Relaxed surfaces of Zr3O3N2 (C2)

Miller indices refer to the conventional cell with roughly a = 8.3 Å, b = 10.5 Å, c = 5.4 Å, beta = 102.5°. A slab's termination, or an adsorbate's site, needn't be the most stable one. Unless it was free, the lattice is the bulk crystal's, which may come from another functional.

A (101) slab (24 N, 36 O and 36 Zr atoms), relaxed in r2SCAN:
96
Lattice="10.4996 0 0 0 10.855 0 0 0 25.4128" pbc="T T F"
O 7.876 4.556 7.005
O 7.748 9.696 7.068
O 5.072 1.806 7.555
Zr 6.263 3.615 7.634
N 5.097 5.374 7.589
Zr 6.358 0.116 7.731
O 7.731 1.728 7.736
N 0.168 7.224 7.669
O 5.112 9.145 7.711
N 0.11 10.719 7.719
Zr 9.759 1.78 7.826
N 0.096 3.701 7.807
Zr 9.466 5.521 7.807
Zr 6.038 7.234 7.804
Zr 9.484 8.928 7.773
O 7.991 7.141 8.138
Zr 4.246 5.216 9.483
O 3.04 0.296 9.567
Zr 4.384 1.84 9.572
O 2.943 3.254 9.587
N 5.73 3.605 9.607
O 2.233 5.67 9.634
Zr 0.985 7.232 9.65
N 5.235 7.201 9.64
Zr 1.049 10.672 9.618
N 5.803 0.096 9.664
N 10.471 1.738 9.724
Zr 0.946 3.755 9.679
O 2.323 8.737 9.68
O 10.049 9.01 9.743
Zr 4.33 9.255 9.665
O 10.025 5.5 9.785
Zr 9.609 1.632 11.641
O 7.617 2.107 11.595
O 4.86 5.372 11.587
Zr 6.224 7.131 11.601
O 8.134 7.647 11.616
N 5.146 9.08 11.609
O 4.889 1.858 11.672
N 0.086 3.616 11.715
Zr 6.338 3.634 11.683
N 0.436 10.782 11.71
Zr 6.264 0.127 11.769
O 7.574 5.192 11.762
N 0.383 7.273 11.788
Zr 9.57 9.052 11.804
Zr 9.576 5.566 11.871
O 8.201 10.557 11.943
O 2.951 3.916 13.469
Zr 4.326 8.906 13.542
Zr 1.014 3.49 13.644
Zr 4.321 5.421 13.608
N 5.633 7.2 13.625
N 5.336 0.001 13.697
O 10.139 1.759 13.741
N 5.686 3.69 13.703
O 2.324 9.28 13.651
Zr 1.088 10.838 13.729
O 2.367 1.51 13.818
Zr 4.359 1.985 13.771
N 10.396 5.392 13.804
O 2.884 6.826 13.797
Zr 0.974 7.341 13.812
O 10.11 9.1 13.826
O 4.775 8.973 15.627
N 5.221 1.879 15.689
N 0.553 3.521 15.749
Zr 9.58 5.217 15.747
O 4.799 5.462 15.67
O 7.573 5.735 15.733
Zr 6.196 10.717 15.734
N 0.481 0.013 15.806
O 8.193 0.363 15.826
Zr 9.634 1.778 15.841
O 8.289 3.321 15.845
Zr 6.298 3.8 15.795
Zr 6.234 7.24 15.763
N 10.485 7.271 15.773
O 7.483 8.802 15.778
Zr 9.496 9.256 15.93
O 2.741 7.332 17.274
Zr 4.51 1.837 17.587
Zr 4.234 5.545 17.64
Zr 0.788 7.238 17.609
Zr 4.216 8.952 17.605
N 5.345 10.771 17.606
O 2.481 1.89 17.677
Zr 1.108 3.501 17.681
N 5.36 3.753 17.694
O 10.362 5.327 17.702
N 5.418 7.248 17.744
Zr 1.013 0.002 17.779
N 10.347 9.098 17.824
O 10.322 1.811 17.857
O 2.498 4.776 18.344
O 2.626 9.916 18.408

A (111) slab (12 N, 18 O and 18 Zr atoms), relaxed in r2SCAN with the first 16 atoms held:
48
Lattice="6.6894 0 0 0.8196 9.1311 0 0 0 24.7845" pbc="T T F"
N 0.912 0.633 11.33
N 5.67 3.602 11.279
N 3.46 6.528 11.415
Zr 3.689 4.349 11.698
Zr 5.603 1.454 11.778
Zr 1.628 7.677 11.867
O 6.056 8.621 12.154
O 3.75 1.992 12.42
O 1.898 3.7 12.435
O 6.972 6.309 12.569
Zr 4.81 7.276 12.93
Zr 1.959 1.383 13.038
Zr 6.781 4.363 12.96
O 4.683 5.131 13.448
N 2.918 8.332 13.386
O 6.626 2.147 13.505
N 7.053 8.849 7.561
N 4.048 2.493 7.712
N 2.278 5.809 7.685
Zr 4.389 0.431 8.143
Zr 2.437 3.765 8.092
O 6.207 4.948 8.079
Zr 7.122 6.778 8.082
O 3.3 8.887 8.492
O 0.868 2.551 8.703
O 5.27 7.378 8.899
Zr 5.454 3.424 9.03
Zr 0.749 0.528 9.076
Zr 3.443 6.626 9.222
N 3.575 4.417 9.64
O 5.361 1.216 9.731
O 1.433 7.435 9.764
N 6.853 4.471 15.107
N 4.979 7.447 15.061
N 1.91 1.257 15.218
Zr 2.942 8.172 15.501
Zr 4.835 5.235 15.57
Zr 6.784 2.362 15.714
O 4.51 3.266 15.995
O 2.952 5.876 15.974
O 1.181 7.608 16.359
O 5.581 0.961 16.546
Zr 1.162 5.219 16.646
Zr 3.124 1.941 16.667
Zr 5.93 8.112 16.675
N 1.507 3.181 17.142
O 5.941 5.991 17.22
O 4.024 8.997 17.171

A (010) slab (8 N, 12 O and 12 Zr atoms), relaxed in r2SCAN with the first 10 atoms held:
32
Lattice="5.4331 0 0 1.8004 8.0936 0 0 0 24.9026" pbc="T T F"
Zr 2.717 0 10.739
Zr 4.962 2.648 10.751
Zr 2.272 5.446 10.751
O 3.792 0.989 12.153
O 3.442 7.104 12.153
O 5.257 2.951 12.75
O 1.976 5.142 12.75
Zr 0.9 4.047 14.023
Zr 4.033 1.386 14.088
Zr 3.2 6.707 14.088
O 1.104 1.416 7.645
O 6.129 6.677 7.645
Zr 0 0 8.571
Zr 2.202 2.539 8.92
Zr 5.031 5.554 8.92
N 3.882 1.304 9.366
N 3.352 6.79 9.366
N 0.9 4.047 9.704
N 3.617 4.047 9.943
O 1.191 1.376 10.285
O 6.043 6.717 10.285
N 2.447 2.71 14.589
N 4.787 5.383 14.589
N 0 0 14.941
N 2.717 0 15.192
O 5.17 2.746 15.516
O 2.064 5.348 15.516
Zr 1.487 1.526 15.921
Zr 5.747 6.568 15.921
Zr 3.617 4.047 16.234
O 2.553 2.656 17.237
O 4.68 5.438 17.237

A (22-1) slab (32 N, 48 O and 48 Zr atoms), relaxed in r2SCAN with the first 52 atoms held:
128
Lattice="11.9691 0 0 3.3679 12.9479 0 0 0 26.917" pbc="T T F"
N 6.108 2.09 11.646
N 7.792 8.564 11.646
O 11.41 3.174 11.696
O 13.094 9.648 11.696
O 2.603 4.07 11.813
O 11.075 6.233 11.766
O 4.287 10.544 11.813
O 12.759 12.707 11.766
Zr 7.352 0.434 11.976
Zr 9.036 6.908 11.976
Zr 12.591 4.781 12.091
Zr 14.275 11.255 12.091
Zr 4.166 2.637 12.22
Zr 5.85 9.111 12.22
Zr 10.494 1.561 12.418
Zr 12.178 8.035 12.418
Zr 3.746 5.941 12.465
Zr 5.43 12.414 12.465
Zr 7.226 3.755 12.586
Zr 8.91 10.229 12.586
N 0.029 0.088 12.802
N 1.713 6.562 12.802
N 5.209 4.412 12.865
N 6.893 10.886 12.865
O 3.146 1.051 13.005
N 8.469 2.037 13.008
O 4.83 7.525 13.005
N 10.153 8.511 13.008
O 8.303 5.708 13.459
O 9.987 12.182 13.459
O 12.532 4.418 14.09
O 14.216 10.892 14.09
N 10.632 1.669 14.625
N 12.316 8.143 14.625
O 3.965 2.753 14.675
O 3.63 5.811 14.745
O 5.649 9.227 14.675
O 5.314 12.285 14.745
O 7.127 3.649 14.792
O 8.811 10.123 14.792
Zr 11.876 0.012 14.955
Zr 13.56 6.486 14.955
Zr 5.146 4.36 15.07
Zr 6.83 10.834 15.07
Zr 8.69 2.216 15.199
Zr 10.374 8.69 15.199
Zr 3.049 1.139 15.397
Zr 8.27 5.519 15.444
Zr 4.733 7.613 15.397
Zr 9.954 11.993 15.444
Zr 11.75 3.334 15.565
Zr 13.434 9.808 15.565
O 11.919 7.952 8.135
O 3.545 5.462 8.169
O 5.151 11.949 8.289
O 4.949 0.257 8.652
O 10.134 4.581 8.734
O 6.672 6.684 8.676
N 3.151 8.822 8.716
N 1.466 2.45 8.753
O 6.983 3.529 8.772
O 8.537 10.034 8.753
O 11.698 11.015 8.816
Zr 2.719 0.719 8.917
Zr 4.441 7.14 8.919
Zr 8.133 5.153 9.145
Zr 9.707 11.611 9.142
Zr 13.137 9.237 9.254
Zr 11.613 3.163 9.431
Zr 11.29 6.536 9.366
Zr 4.277 10.511 9.449
Zr 5.936 1.987 9.508
Zr 2.705 4.162 9.462
Zr 7.61 8.442 9.511
Zr 12.837 12.69 9.619
N 9.217 6.995 9.832
N 7.468 0.472 9.868
O 10.454 1.48 9.948
N 12.683 4.88 9.906
N 14.297 11.28 9.895
N 3.982 2.537 10.028
N 5.619 8.931 10.035
O 12.612 7.682 10.422
O 3.941 6.202 10.548
O 5.678 12.898 10.619
O 8.013 4.878 11.105
O 9.658 11.349 11.1
N 6.29 6.135 15.753
N 7.961 12.594 15.776
N 1.028 1.654 15.907
N 9.662 3.921 15.924
N 2.72 8.134 15.896
N 11.351 10.405 15.93
O 7.708 0.726 16.199
O 9.403 7.174 16.179
O 12.811 5.262 16.489
O 14.481 11.786 16.483
O 6.62 10.4 17.015
O 5.056 4.159 17.334
N 3.154 1.172 17.549
N 4.854 7.682 17.533
O 11.604 3.187 17.723
O 8.124 5.29 17.665
O 13.305 9.684 17.723
O 9.785 11.754 17.687
Zr 6.17 6.194 17.855
Zr 1.169 1.762 18.075
Zr 9.682 3.952 18.066
Zr 2.937 8.271 18.059
Zr 11.377 10.433 18.061
Zr 7.8 12.421 18.061
Zr 9.296 7.144 18.348
Zr 7.566 0.66 18.373
Zr 4.165 2.7 18.452
Zr 12.81 5.106 18.488
O 10.357 8.789 18.547
Zr 14.479 11.58 18.485
O 8.597 2.347 18.573
Zr 6.016 9.542 18.662
N 7.313 7.677 18.806
O 0.196 0.254 18.916
N 5.55 1.138 18.89
N 2.188 3.41 18.919
N 10.678 5.576 18.879
O 1.944 6.703 18.873
N 3.869 9.969 18.886
N 12.326 12.082 18.878
O 6.983 11.168 19.407
